Relaxed structures from a DFT study of a vacancy of O next to interstitial H in ZnO (P63mc)

They can include metastable forms and reference structures, such as a clean host or a free molecule. Learned potentials proposed many of the starting structures, and made any amorphous part.

A periodic cell (HO69Zn70, charge +1), relaxed in HSE06:
140
Lattice="0 11.2078 -5.2115 8.0885 -8.4059 -5.2115 -8.0885 -8.4059 -5.2115" pbc="T T T"
O 0.002 -9.336 -13.658
O 0.005 -3.732 -13.657
Zn 0.006 -7.465 -13.036
Zn -1.612 -4.671 -13.03
Zn 1.617 -4.666 -13.025
Zn -3.232 -1.86 -13.038
Zn 0.002 -1.869 -13.021
Zn 3.236 -1.867 -12.989
O 0.041 -13.077 -11.054
O 1.642 -10.307 -11.056
O 0.014 -7.481 -11.055
O 3.235 -7.476 -11.06
O 1.624 -4.667 -11.052
O -3.232 -1.854 -11.053
O -1.62 0.949 -11.056
O -4.853 0.952 -11.058
O -1.602 -10.282 -11.05
O -3.225 -7.48 -11.045
O -1.605 -4.673 -11.047
O 0.003 -1.862 -11.049
O 3.236 -1.868 -11.032
O 1.621 0.933 -11.045
O 4.85 0.933 -11.045
Zn -3.206 -3.717 -10.458
Zn -0.01 -14.948 -10.418
Zn -1.61 -12.147 -10.427
Zn 1.596 -12.128 -10.401
Zn 0.011 -9.344 -10.428
Zn -1.603 -6.545 -10.43
Zn 1.623 -6.535 -10.423
Zn 0.011 -3.731 -10.421
Zn 3.236 -3.738 -10.406
Zn -4.853 -0.918 -10.437
Zn -1.613 -0.919 -10.428
Zn 1.617 -0.931 -10.408
Zn 4.854 -0.93 -10.408
Zn -6.471 1.88 -10.433
Zn -3.235 1.88 -10.433
Zn 0.003 1.87 -10.423
Zn 3.235 1.87 -10.407
Zn 6.467 1.87 -10.423
O 1.635 -12.149 -8.457
O 0.011 -9.346 -8.451
O -4.853 -0.928 -8.454
O -6.468 1.881 -8.456
O -3.238 1.881 -8.456
O -4.853 4.691 -8.461
O -1.605 -12.144 -8.45
O -3.231 -9.341 -8.446
O 3.235 -9.34 -8.444
O -4.853 -6.547 -8.438
O -1.612 -6.541 -8.447
O 1.621 -6.538 -8.445
O 4.85 -6.538 -8.445
O -6.479 -3.73 -8.44
O -3.227 -3.731 -8.439
O 0.001 -3.736 -8.441
O 3.235 -3.737 -8.432
O 6.47 -3.736 -8.441
O -1.62 -0.93 -8.447
O 1.617 -0.934 -8.434
O 4.854 -0.934 -8.434
O -0.003 1.87 -8.444
O 3.235 1.873 -8.424
O 6.474 1.87 -8.444
O -1.622 4.674 -8.446
O 1.619 4.669 -8.427
O 4.852 4.669 -8.427
Zn -4.853 -4.669 -8.111
Zn -4.853 -10.273 -7.828
Zn -1.611 -10.275 -7.825
Zn 1.624 -10.271 -7.807
Zn 4.847 -10.27 -7.807
Zn -3.218 -7.482 -7.829
Zn 0.01 -7.478 -7.821
Zn 3.235 -7.47 -7.809
Zn -1.601 -4.68 -7.827
Zn 1.619 -4.674 -7.812
Zn 4.852 -4.674 -7.812
Zn -0.002 -1.866 -7.818
Zn 3.236 -1.868 -7.811
Zn 6.473 -1.866 -7.818
Zn -6.47 -1.847 -7.828
Zn -3.236 -1.847 -7.828
Zn -4.853 0.944 -7.828
Zn -1.623 0.941 -7.824
Zn 1.612 0.934 -7.818
Zn 4.859 0.934 -7.818
Zn -3.235 3.739 -7.813
Zn -0.006 3.735 -7.819
Zn 3.235 3.738 -7.795
Zn -1.619 6.536 -7.81
Zn 1.614 6.546 -7.827
O -0.001 -7.468 -5.839
O 3.235 -7.474 -5.83
O 6.472 -7.468 -5.839
O -6.453 -7.433 -5.845
O -3.253 -7.433 -5.845
O -1.658 -4.672 -5.843
O 1.608 -4.675 -5.831
O 4.863 -4.675 -5.831
O -3.26 -1.901 -5.845
O -0.016 -1.876 -5.838
O 3.235 -1.871 -5.832
O -1.632 0.924 -5.844
O 1.607 0.926 -5.834
O -3.242 3.738 -5.841
O -0.013 3.733 -5.836
O 3.236 3.737 -5.789
O -1.621 6.543 -5.837
O 1.614 6.552 -5.842
O 0.002 9.356 -5.845
H -4.853 -4.669 -5.705
Zn -4.853 -6.559 -5.194
Zn -1.608 -6.543 -5.207
Zn 1.621 -6.542 -5.199
Zn 4.85 -6.542 -5.199
Zn -3.213 -3.722 -5.189
Zn -0.008 -3.742 -5.216
Zn 3.235 -3.742 -5.215
Zn -4.853 -0.92 -5.205
Zn -1.629 -0.938 -5.216
Zn 1.609 -0.948 -5.217
Zn 4.861 -0.948 -5.217
Zn 3.235 1.834 -5.245
Zn -3.241 1.871 -5.211
Zn -0.014 1.86 -5.219
Zn -1.628 4.675 -5.21
Zn 1.588 4.689 -5.247
Zn -0.005 7.487 -5.216
O -3.252 -3.742 -3.245
O -0.012 -3.737 -3.239
O 3.235 -3.735 -3.234
O -1.629 -0.94 -3.239
O 1.613 -0.935 -3.235
O -0.006 1.865 -3.236
Zn -0.007 -1.869 -2.613
Zn -1.628 0.928 -2.609
Zn 1.6 0.924 -2.618
Zn -0.017 3.726 -2.615

A periodic cell (HO69Zn70, charge +2, net moment 1 μB), relaxed in HSE06:
140
Lattice="0 11.2078 -5.2115 8.0885 -8.4059 -5.2115 -8.0885 -8.4059 -5.2115" pbc="T T T"
O 0.016 -9.354 -13.664
O 0.017 -3.727 -13.671
Zn 0.051 -7.497 -13.086
Zn -1.621 -4.607 -13.093
Zn 1.612 -4.671 -13.01
Zn 0.004 -1.858 -13.043
Zn 3.243 -1.851 -12.99
Zn -3.241 -1.845 -13.042
O 0.017 -13.082 -11.053
O -1.586 -10.3 -11.075
O 1.637 -10.275 -11.055
O 0.039 -7.489 -11.068
O -1.618 -4.621 -11.075
O 0.004 -1.858 -11.063
O -3.237 -1.85 -11.063
O -4.844 0.943 -11.071
O -1.62 0.937 -11.061
O 3.246 -7.482 -11.03
O 1.613 -4.674 -11.037
O 3.239 -1.861 -11.019
O 4.855 0.939 -11.004
O 1.61 0.951 -11.049
O -3.234 -7.47 -10.906
Zn -1.542 -6.49 -10.798
Zn 0.001 -14.948 -10.443
Zn -1.606 -12.172 -10.433
Zn 1.618 -12.134 -10.425
Zn 0.017 -9.365 -10.447
Zn 1.651 -6.533 -10.426
Zn -3.254 -3.706 -10.448
Zn 0.02 -3.709 -10.437
Zn 3.24 -3.737 -10.423
Zn -4.863 -0.931 -10.438
Zn -1.612 -0.941 -10.431
Zn 1.615 -0.923 -10.432
Zn 4.855 -0.934 -10.394
Zn -6.458 1.874 -10.43
Zn -0.01 1.854 -10.406
Zn 3.23 1.871 -10.408
Zn 6.471 1.869 -10.381
Zn -3.235 1.743 -10.339
Zn -3.092 -7.396 -8.743
O -1.615 -12.132 -8.454
O -3.2 -9.301 -8.5
O -0.002 -9.346 -8.463
O -4.792 -6.53 -8.491
O -0.011 -3.756 -8.453
O -3.241 -3.736 -8.465
O -4.854 -0.925 -8.458
O -1.619 -0.939 -8.453
O 1.607 -0.936 -8.454
O -6.448 1.879 -8.45
O 1.596 4.683 -8.452
O 4.839 4.693 -8.463
O 1.629 -12.144 -8.446
O 3.24 -9.341 -8.43
O 1.601 -6.539 -8.443
O 4.866 -6.543 -8.426
O 3.227 -3.751 -8.445
O 6.479 -3.751 -8.443
O -6.454 -3.747 -8.446
O 4.852 -0.934 -8.396
O -3.228 1.861 -8.402
O -0.014 1.877 -8.444
O 3.229 1.871 -8.409
O 6.467 1.869 -8.35
O -4.851 4.68 -8.39
O -1.621 4.678 -8.421
Zn -1.62 -10.278 -7.821
Zn 1.639 -10.294 -7.815
Zn 4.863 -10.265 -7.78
Zn -4.837 -10.243 -7.835
Zn 0.144 -7.575 -7.77
Zn 3.262 -7.475 -7.814
Zn -4.85 -4.673 -7.808
Zn 1.621 -4.668 -7.808
Zn 4.857 -4.669 -7.822
Zn -1.634 -4.484 -7.76
Zn -6.454 -1.88 -7.822
Zn 0 -1.854 -7.818
Zn 3.212 -1.886 -7.844
Zn 6.494 -1.889 -7.847
Zn -3.248 -1.839 -7.819
Zn -4.853 0.928 -7.79
Zn -1.608 0.92 -7.787
Zn 1.591 0.927 -7.835
Zn 4.825 0.924 -7.832
Zn -3.233 3.732 -7.783
Zn 0 3.737 -7.792
Zn 3.223 3.767 -7.849
Zn -1.619 6.551 -7.783
Zn 1.621 6.556 -7.825
H -3.36 -7.526 -6.603
O -6.453 -7.467 -5.851
O -0.028 -7.471 -5.858
O 3.197 -1.889 -5.861
O 1.583 0.917 -5.854
O 3.226 3.775 -5.867
O 1.615 6.548 -5.85
O 3.217 -7.474 -5.836
O 6.467 -7.482 -5.813
O -4.843 -4.672 -5.838
O -1.63 -4.682 -5.848
O 1.593 -4.677 -5.838
O 4.847 -4.663 -5.843
O -3.23 -1.882 -5.846
O -0.016 -1.881 -5.846
O -1.62 0.919 -5.82
O -3.234 3.729 -5.817
O 0.003 3.729 -5.825
O -1.623 6.539 -5.812
O -0.001 9.355 -5.81
O -3.264 -7.486 -5.648
Zn 4.85 -1.081 -5.309
Zn 3.109 1.941 -5.299
Zn 1.617 -6.533 -5.204
Zn 4.843 -6.532 -5.235
Zn 3.22 -3.758 -5.216
Zn -3.251 -3.723 -5.173
Zn 0.004 -3.725 -5.184
Zn -4.838 -0.943 -5.197
Zn -1.624 -0.944 -5.189
Zn 1.594 -0.945 -5.21
Zn -3.227 1.863 -5.194
Zn -0.025 1.866 -5.191
Zn -1.617 4.664 -5.206
Zn 1.6 4.695 -5.21
Zn 0.002 7.474 -5.223
Zn -4.96 -6.471 -5.115
Zn -1.561 -6.498 -5.149
O -3.233 -3.727 -3.21
O -0.009 -3.725 -3.219
O 3.236 -3.707 -3.241
O -1.615 -0.936 -3.214
O 1.627 -0.927 -3.235
O 0.029 1.857 -3.217
Zn 0.006 -1.855 -2.584
Zn -1.599 0.93 -2.59
Zn 1.658 0.934 -2.615
Zn 0.011 3.731 -2.609

A periodic cell (HO69Zn70, charge +3), relaxed in HSE06:
140
Lattice="0 11.2078 -5.2115 8.0885 -8.4059 -5.2115 -8.0885 -8.4059 -5.2115" pbc="T T T"
O 0.015 -9.316 -13.681
O 0.006 -3.724 -13.634
Zn -3.202 -1.892 -13.062
Zn -1.626 -4.69 -12.985
Zn 1.618 -4.662 -13.006
Zn 0.018 -1.834 -12.956
Zn 3.218 -1.833 -12.956
Zn -0.038 -7.492 -12.948
O 0.013 -13.058 -11.068
O 1.618 -10.281 -11.06
O -1.596 -10.249 -11.06
O -3.191 -7.472 -11.074
O -3.207 -1.865 -11.086
O -4.859 0.933 -11.064
O 0.009 -7.477 -11.006
O 3.226 -7.477 -11.006
O -1.611 -4.673 -11.031
O 1.618 -4.669 -11.05
O 0.019 -1.861 -10.991
O 3.217 -1.861 -10.991
O -1.627 0.946 -11.041
O 1.618 0.914 -10.987
O 4.863 0.946 -11.042
Zn -1.629 -12.081 -10.425
Zn 1.617 -12.116 -10.389
Zn 0.024 -9.344 -10.392
Zn -1.59 -6.534 -10.39
Zn 1.618 -6.528 -10.396
Zn -3.21 -3.714 -10.418
Zn 0.007 -3.744 -10.408
Zn 3.229 -3.744 -10.408
Zn -4.81 -1.002 -10.435
Zn -1.615 -0.922 -10.428
Zn 4.851 -0.921 -10.428
Zn -3.232 1.864 -10.401
Zn -0.002 1.863 -10.404
Zn 3.237 1.863 -10.404
Zn 6.468 1.865 -10.402
Zn -0.36 -14.719 -10.267
Zn 1.618 -0.931 -10.323
Zn -6.471 1.337 -10.156
O -3.214 -9.339 -8.455
O -4.798 -6.5 -8.509
O -6.471 -3.73 -8.466
O -4.869 -0.911 -8.469
O -1.644 -0.925 -8.454
O 4.88 -0.925 -8.454
O -1.655 4.658 -8.48
O 1.618 4.679 -8.466
O 4.89 4.658 -8.48
O -1.591 -12.144 -8.449
O 1.618 -12.142 -8.423
O 0.018 -9.349 -8.422
O 3.217 -9.349 -8.422
O -1.614 -6.542 -8.421
O 1.618 -6.535 -8.428
O 4.85 -6.542 -8.422
O -3.236 -3.719 -8.447
O -0.006 -3.75 -8.434
O 3.241 -3.749 -8.434
O 6.471 -3.718 -8.447
O -6.471 1.859 -8.367
O -3.261 1.874 -8.443
O -0.008 1.88 -8.404
O 3.244 1.88 -8.404
O 6.497 1.874 -8.443
O -4.859 4.682 -8.423
O 1.618 -0.916 -8.282
Zn -0.073 -1.899 -7.86
Zn 3.308 -1.899 -7.859
Zn -0.011 3.778 -7.856
Zn 3.246 3.778 -7.856
Zn -1.651 6.513 -7.85
Zn -4.705 -10.37 -7.83
Zn -1.586 -10.274 -7.807
Zn 1.618 -10.278 -7.762
Zn 4.821 -10.274 -7.807
Zn -3.226 -7.475 -7.837
Zn 0.011 -7.479 -7.818
Zn 3.224 -7.479 -7.818
Zn -1.632 -4.673 -7.819
Zn 1.618 -4.674 -7.816
Zn 4.867 -4.673 -7.819
Zn -4.853 -4.639 -7.841
Zn -6.471 -1.864 -7.819
Zn -3.259 -1.856 -7.821
Zn 6.495 -1.856 -7.821
Zn -1.642 0.934 -7.841
Zn 4.878 0.934 -7.84
Zn 1.618 1.005 -7.824
Zn -3.227 3.715 -7.773
Zn 1.618 6.531 -7.831
Zn -4.815 0.914 -7.736
O -3.254 -7.486 -5.856
O 6.489 -7.485 -5.856
O -4.867 -4.652 -5.856
O -1.662 0.934 -5.863
O -0.011 3.801 -5.876
O 3.246 3.801 -5.876
O -1.646 6.541 -5.875
O 1.618 6.571 -5.854
O 0.006 9.339 -5.854
O 0.009 -7.491 -5.836
O 3.226 -7.491 -5.836
O -1.65 -4.677 -5.835
O 1.618 -4.666 -5.839
O 4.885 -4.677 -5.835
O -0.039 -1.88 -5.837
O 3.274 -1.88 -5.836
O -3.258 -1.843 -5.849
O -3.242 3.733 -5.82
Zn 1.618 -0.973 -5.728
O 1.618 0.961 -5.654
Zn -0.133 1.964 -5.322
Zn 3.369 1.964 -5.321
Zn -1.575 -6.549 -5.242
Zn 1.618 -6.539 -5.231
Zn 4.811 -6.549 -5.242
Zn -0.011 -3.767 -5.236
Zn 3.246 -3.767 -5.236
Zn -3.225 -3.675 -5.214
Zn -4.877 -0.938 -5.181
Zn -1.65 -0.916 -5.225
Zn 4.886 -0.916 -5.224
Zn -3.263 1.872 -5.178
Zn -1.643 4.692 -5.207
Zn 1.618 4.695 -5.231
Zn -0.043 7.404 -5.223
Zn -4.493 -6.313 -5.056
Zn 1.618 1.043 -3.432
O -0.011 -3.763 -3.254
O 3.246 -3.762 -3.253
O -0.055 1.906 -3.298
O -3.262 -3.738 -3.237
O -1.639 -0.933 -3.244
O 1.617 -0.855 -2.86
Zn -0.15 -1.965 -2.619
Zn -1.627 0.931 -2.626
Zn 0 3.766 -2.629
H 1.614 -0.712 -1.906

A periodic cell (HO69Zn70, charge +2, net moment 1 μB), relaxed in HSE06:
140
Lattice="0 11.2078 -5.2115 8.0885 -8.4059 -5.2115 -8.0885 -8.4059 -5.2115" pbc="T T T"
O 0.009 -9.333 -13.659
O 0.012 -3.732 -13.64
Zn -0.02 -7.493 -12.972
Zn -1.614 -4.677 -13.009
Zn 1.618 -4.662 -12.988
Zn -3.212 -1.888 -13.043
Zn 0.012 -1.856 -12.986
Zn 3.224 -1.856 -12.986
O 0.023 -13.11 -11.056
O -3.189 -7.487 -11.076
O -3.237 -1.845 -11.068
O -4.884 0.961 -11.051
O -1.594 -10.289 -11.046
O 1.618 -10.295 -11.049
O 0.007 -7.486 -11.014
O 3.229 -7.486 -11.014
O -1.619 -4.668 -11.04
O 1.618 -4.672 -11.025
O 0.011 -1.859 -11.007
O 3.225 -1.859 -11.007
O -1.63 0.949 -11.038
O 1.618 0.927 -10.994
O 4.866 0.95 -11.038
Zn -0.043 -14.913 -10.367
Zn -1.601 -12.147 -10.415
Zn 1.618 -12.144 -10.397
Zn 0.017 -9.355 -10.397
Zn -1.591 -6.532 -10.402
Zn 1.618 -6.541 -10.398
Zn -3.221 -3.704 -10.423
Zn -0.001 -3.74 -10.413
Zn 3.236 -3.74 -10.413
Zn -4.85 -0.944 -10.416
Zn -1.623 -0.924 -10.43
Zn 1.618 -0.93 -10.35
Zn 4.859 -0.923 -10.43
Zn -3.243 1.874 -10.408
Zn -0.005 1.872 -10.405
Zn 3.241 1.872 -10.405
Zn 6.479 1.874 -10.408
Zn -6.47 1.748 -10.249
O -3.215 -9.339 -8.452
O -4.784 -6.494 -8.524
O -6.471 -3.74 -8.459
O -1.64 -0.932 -8.451
O 4.876 -0.932 -8.451
O -1.646 4.665 -8.467
O 1.618 4.681 -8.467
O 4.882 4.665 -8.467
O -1.601 -12.144 -8.437
O 1.618 -12.141 -8.424
O 0.015 -9.345 -8.422
O 3.22 -9.345 -8.422
O -1.615 -6.543 -8.43
O 1.618 -6.54 -8.423
O 4.851 -6.543 -8.43
O -3.235 -3.725 -8.449
O -0.006 -3.747 -8.436
O 3.242 -3.747 -8.436
O 6.47 -3.725 -8.449
O -4.862 -0.927 -8.448
O -6.471 1.861 -8.357
O -3.259 1.872 -8.443
O -0.007 1.875 -8.406
O 3.243 1.875 -8.406
O 6.495 1.872 -8.442
O -4.864 4.675 -8.428
O 1.618 -0.918 -8.315
Zn -0.058 -1.894 -7.855
Zn 3.294 -1.894 -7.855
Zn -0.009 3.775 -7.858
Zn 3.245 3.775 -7.857
Zn -4.709 -10.363 -7.806
Zn -1.587 -10.277 -7.806
Zn 1.618 -10.281 -7.771
Zn 4.823 -10.277 -7.806
Zn -3.225 -7.476 -7.823
Zn 0.005 -7.476 -7.808
Zn 3.231 -7.476 -7.808
Zn -1.63 -4.675 -7.818
Zn 1.618 -4.674 -7.821
Zn 4.866 -4.675 -7.819
Zn -4.848 -4.641 -7.821
Zn -6.471 -1.872 -7.811
Zn -3.254 -1.867 -7.811
Zn 6.49 -1.867 -7.811
Zn -4.832 0.912 -7.76
Zn -1.646 0.931 -7.844
Zn 4.881 0.931 -7.844
Zn 1.618 0.992 -7.818
Zn -3.239 3.728 -7.798
Zn -1.641 6.518 -7.832
Zn 1.618 6.533 -7.821
O -1.663 0.919 -5.865
O -0.008 3.793 -5.877
O 3.243 3.793 -5.877
O -1.616 6.561 -5.856
O -3.286 -7.474 -5.849
O -0.011 -7.476 -5.826
O 3.247 -7.476 -5.826
O 6.521 -7.474 -5.849
O -4.876 -4.704 -5.844
O -1.642 -4.675 -5.839
O 1.618 -4.663 -5.842
O 4.877 -4.675 -5.839
O -3.259 -1.883 -5.835
O -0.031 -1.878 -5.834
O 3.267 -1.878 -5.833
O -3.233 3.738 -5.829
O 1.618 6.562 -5.848
O 0.031 9.367 -5.84
Zn 1.618 -0.965 -5.655
O 1.618 0.964 -5.677
Zn -0.129 1.951 -5.329
Zn 3.365 1.951 -5.328
Zn -4.811 -6.508 -5.155
Zn -1.632 -6.545 -5.231
Zn 1.618 -6.538 -5.234
Zn 4.867 -6.545 -5.231
Zn -0.013 -3.768 -5.23
Zn 3.248 -3.768 -5.23
Zn -3.252 -3.741 -5.204
Zn -4.871 -0.949 -5.185
Zn -1.659 -0.935 -5.22
Zn 4.894 -0.935 -5.22
Zn -3.261 1.874 -5.191
Zn -1.632 4.702 -5.212
Zn 1.618 4.692 -5.225
Zn -0.003 7.463 -5.205
Zn 1.618 1.091 -3.355
O -0.07 1.912 -3.314
O -0.006 -3.754 -3.248
O 3.242 -3.754 -3.248
O -3.252 -3.737 -3.225
O -1.638 -0.933 -3.241
O 1.618 -0.856 -2.923
Zn -0.144 -1.957 -2.594
Zn -1.627 0.93 -2.611
Zn -0.005 3.764 -2.61
H 1.618 -0.654 -1.974

A periodic cell (HO69Zn70, charge +3), relaxed in HSE06:
140
Lattice="0 11.2078 -5.2115 8.0885 -8.4059 -5.2115 -8.0885 -8.4059 -5.2115" pbc="T T T"
O 0.026 -9.345 -13.67
O 0.025 -3.738 -13.666
Zn 0.08 -7.506 -13.081
Zn -1.62 -4.578 -13.09
Zn 1.626 -4.667 -13.009
Zn 0.018 -1.874 -13.037
Zn 3.254 -1.868 -12.987
Zn -3.231 -1.849 -13.042
O 0.035 -13.096 -11.061
O -1.537 -10.329 -11.102
O 0.015 -7.49 -11.051
O -1.63 -4.639 -11.06
O 0.003 -1.865 -11.06
O -3.231 -1.838 -11.064
O -4.841 0.946 -11.071
O -1.615 0.938 -11.065
O 1.607 0.954 -11.055
O 1.654 -10.277 -11.047
O 3.239 -7.48 -11.03
Zn -1.612 -6.529 -11.018
O 1.61 -4.676 -11.038
O 3.239 -1.866 -11.018
O 4.858 0.943 -10.967
O -3.282 -7.497 -10.843
Zn 0.036 -9.366 -10.45
Zn 0.008 -14.951 -10.433
Zn -1.586 -12.198 -10.436
Zn 1.624 -12.138 -10.427
Zn 1.636 -6.534 -10.435
Zn -3.241 -3.689 -10.444
Zn 0.013 -3.722 -10.441
Zn 3.239 -3.746 -10.428
Zn -4.857 -0.928 -10.429
Zn -1.607 -0.941 -10.428
Zn 1.616 -0.927 -10.445
Zn 4.855 -0.946 -10.399
Zn -3.23 1.76 -10.363
Zn -0.014 1.843 -10.389
Zn -6.449 1.878 -10.421
Zn 3.219 1.88 -10.413
Zn 6.475 1.873 -10.351
Zn -3.642 -7.723 -8.83
O -1.599 -12.158 -8.462
O -3.196 -9.461 -8.547
O 0.016 -9.367 -8.465
O -4.909 -6.454 -8.524
O 3.23 -3.759 -8.452
O 6.482 -3.753 -8.457
O -3.241 -3.712 -8.46
O 0.015 -3.723 -8.455
O -4.859 -0.907 -8.455
O -1.615 -0.937 -8.45
O 1.623 -0.916 -8.468
O 4.845 4.695 -8.473
O 1.641 -12.167 -8.449
O 3.251 -9.34 -8.418
O 1.634 -6.532 -8.45
O 4.879 -6.534 -8.431
O -6.461 -3.727 -8.444
O 4.854 -0.953 -8.386
O -6.444 1.884 -8.446
O -3.228 1.872 -8.426
O -0.027 1.88 -8.439
O 3.212 1.89 -8.402
O -4.84 4.674 -8.406
O -1.615 4.69 -8.416
O 1.585 4.68 -8.449
O 6.454 1.861 -8.272
Zn 3.201 -1.901 -7.862
Zn 6.518 -1.898 -7.877
Zn 4.782 0.902 -7.9
Zn 3.225 3.795 -7.866
Zn -4.874 -10.333 -7.817
Zn -1.574 -10.322 -7.811
Zn 1.671 -10.334 -7.819
Zn 4.875 -10.26 -7.751
Zn 3.303 -7.47 -7.817
Zn 1.627 -4.664 -7.805
Zn 4.864 -4.662 -7.829
Zn -4.855 -4.614 -7.79
Zn -6.452 -1.866 -7.812
Zn -3.262 -1.796 -7.81
Zn 0.026 -1.81 -7.818
Zn -4.844 0.945 -7.789
Zn -1.622 0.926 -7.789
Zn 1.575 0.935 -7.841
Zn -3.224 3.735 -7.789
Zn -0.005 3.735 -7.785
Zn 1.609 6.541 -7.811
Zn -1.611 6.56 -7.772
Zn 0.376 -7.695 -7.685
Zn -1.614 -4.22 -7.66
H -3.283 -7.455 -6.647
O 4.855 -4.66 -5.85
O 3.184 -1.903 -5.875
O 1.565 0.918 -5.86
O 3.228 3.832 -5.885
O -6.445 -7.466 -5.846
O -0.018 -7.474 -5.846
O 3.216 -7.468 -5.839
O 6.471 -7.488 -5.796
O -4.826 -4.668 -5.833
O -1.621 -4.658 -5.819
O 1.586 -4.677 -5.84
O -3.222 -1.882 -5.841
O -0.014 -1.874 -5.846
O -1.633 0.916 -5.826
O -3.233 3.729 -5.826
O 0.01 3.73 -5.822
O -1.617 6.543 -5.803
O 1.618 6.566 -5.845
O -0.002 9.373 -5.795
O -3.226 -7.461 -5.691
Zn 4.883 -1.174 -5.415
Zn 3.049 2.017 -5.388
Zn 1.627 -6.52 -5.189
Zn 4.847 -6.526 -5.241
Zn 3.221 -3.774 -5.225
Zn 0.027 -3.706 -5.153
Zn -4.828 -0.937 -5.189
Zn -1.622 -0.938 -5.18
Zn 1.597 -0.941 -5.213
Zn -3.232 1.867 -5.197
Zn -0.048 1.869 -5.195
Zn -1.617 4.662 -5.216
Zn 1.587 4.721 -5.203
Zn 0.005 7.487 -5.226
Zn -4.943 -6.472 -5.128
Zn -1.535 -6.479 -5.134
Zn -3.258 -3.71 -5.136
O 3.227 -3.757 -3.254
O -3.229 -3.718 -3.183
O -0.001 -3.707 -3.199
O -1.609 -0.934 -3.204
O 1.654 -0.911 -3.234
O -0.01 1.868 -3.224
Zn 0.012 -1.839 -2.569
Zn -1.611 0.928 -2.574
Zn 1.573 0.946 -2.593
Zn 0.009 3.739 -2.614

A periodic cell (HO69Zn70, charge +1), relaxed in HSE06:
140
Lattice="0 11.2078 -5.2115 8.0885 -8.4059 -5.2115 -8.0885 -8.4059 -5.2115" pbc="T T T"
O 0.015 -9.351 -13.667
O 0.012 -3.722 -13.671
Zn 0.023 -7.482 -13.071
Zn -1.62 -4.64 -13.077
Zn 1.601 -4.676 -13.004
Zn 0.001 -1.851 -13.042
Zn -3.237 -1.85 -13.041
Zn 3.234 -1.826 -12.995
O -1.601 -10.277 -11.057
O 1.625 -10.265 -11.06
O 0.036 -7.471 -11.079
O -1.604 -4.636 -11.085
O -3.232 -1.863 -11.06
O 0.01 -1.861 -11.06
O -4.844 0.935 -11.066
O -1.62 0.934 -11.054
O 0.009 -13.072 -11.048
O 3.246 -7.48 -11.032
O -3.191 -7.445 -10.956
O 1.618 -4.672 -11.033
O 3.24 -1.853 -11.022
O 1.613 0.949 -11.046
O 4.854 0.935 -11.039
Zn -1.504 -6.469 -10.526
Zn -0.01 -14.944 -10.443
Zn -1.615 -12.149 -10.427
Zn 1.613 -12.119 -10.42
Zn 0.011 -9.34 -10.432
Zn 1.648 -6.537 -10.411
Zn -3.239 -3.727 -10.44
Zn 0.016 -3.713 -10.424
Zn 3.239 -3.728 -10.419
Zn -4.861 -0.944 -10.441
Zn -1.608 -0.945 -10.431
Zn 1.615 -0.918 -10.419
Zn 4.86 -0.924 -10.395
Zn -6.463 1.87 -10.433
Zn -0.004 1.882 -10.435
Zn 3.239 1.868 -10.412
Zn 6.472 1.867 -10.421
Zn -3.234 1.721 -10.316
Zn -2.886 -7.269 -8.565
O -0.017 -9.288 -8.453
O -3.195 -9.216 -8.452
O -4.728 -6.564 -8.453
O -3.203 -3.777 -8.46
O -4.838 -0.947 -8.458
O -1.615 -0.939 -8.453
O -6.449 1.873 -8.452
O -0.004 1.876 -8.456
O 1.601 4.679 -8.471
O 4.844 4.688 -8.46
O -1.619 -12.111 -8.445
O 1.618 -12.113 -8.44
O 3.235 -9.339 -8.442
O 1.554 -6.552 -8.435
O 4.844 -6.546 -8.428
O -6.445 -3.755 -8.449
O -0.047 -3.791 -8.446
O 3.223 -3.743 -8.438
O 6.479 -3.744 -8.438
O 1.597 -0.95 -8.439
O 4.856 -0.923 -8.406
O -3.229 1.855 -8.382
O 3.242 1.862 -8.42
O 6.476 1.871 -8.424
O -4.863 4.691 -8.375
O -1.631 4.668 -8.438
Zn -0.142 -7.402 -7.887
Zn -1.633 -4.827 -7.89
Zn 4.856 -10.269 -7.811
Zn -4.814 -10.217 -7.838
Zn -1.621 -10.244 -7.822
Zn 1.603 -10.238 -7.815
Zn 3.207 -7.472 -7.82
Zn -4.83 -4.687 -7.818
Zn 1.606 -4.676 -7.821
Zn 4.851 -4.671 -7.819
Zn -6.455 -1.881 -7.827
Zn -3.221 -1.896 -7.831
Zn -0.02 -1.906 -7.823
Zn 3.224 -1.873 -7.827
Zn 6.486 -1.876 -7.828
Zn -4.859 0.909 -7.791
Zn -1.593 0.916 -7.789
Zn 1.605 0.924 -7.831
Zn 4.861 0.944 -7.793
Zn -3.242 3.733 -7.782
Zn 0.001 3.739 -7.809
Zn 3.223 3.753 -7.846
Zn -1.622 6.547 -7.803
Zn 1.623 6.556 -7.846
H -3.512 -7.619 -6.566
O -6.462 -7.466 -5.85
O -0.047 -7.464 -5.899
O -1.637 -4.707 -5.902
O -3.229 -1.88 -5.851
O 3.234 3.751 -5.86
O 1.616 6.538 -5.863
O 3.218 -7.476 -5.839
O 6.465 -7.473 -5.836
O -4.858 -4.667 -5.838
O 1.605 -4.672 -5.843
O 4.849 -4.662 -5.839
O -0.008 -1.881 -5.846
O 3.229 -1.867 -5.842
O -1.607 0.927 -5.818
O 1.615 0.929 -5.845
O -3.233 3.734 -5.814
O 0.002 3.733 -5.835
O -1.622 6.539 -5.828
O 0.006 9.345 -5.839
O -3.311 -7.51 -5.632
Zn 4.858 -0.989 -5.255
Zn 3.19 1.901 -5.256
Zn -1.58 -6.511 -5.175
Zn 1.594 -6.547 -5.242
Zn 4.839 -6.534 -5.233
Zn -3.228 -3.739 -5.221
Zn -0.023 -3.748 -5.234
Zn 3.223 -3.742 -5.217
Zn -4.839 -0.946 -5.206
Zn -1.619 -0.944 -5.205
Zn 1.604 -0.943 -5.219
Zn -3.225 1.862 -5.196
Zn 0.001 1.869 -5.197
Zn -1.613 4.67 -5.204
Zn 1.614 4.681 -5.218
Zn 0.004 7.472 -5.226
Zn -4.982 -6.456 -5.097
O -0.012 -3.735 -3.252
O -3.233 -3.733 -3.242
O 3.245 -3.691 -3.236
O -1.613 -0.934 -3.228
O 1.631 -0.925 -3.239
O 0.041 1.859 -3.218
Zn 0.011 -1.865 -2.613
Zn -1.605 0.935 -2.609
Zn 1.686 0.938 -2.622
Zn 0.014 3.733 -2.605
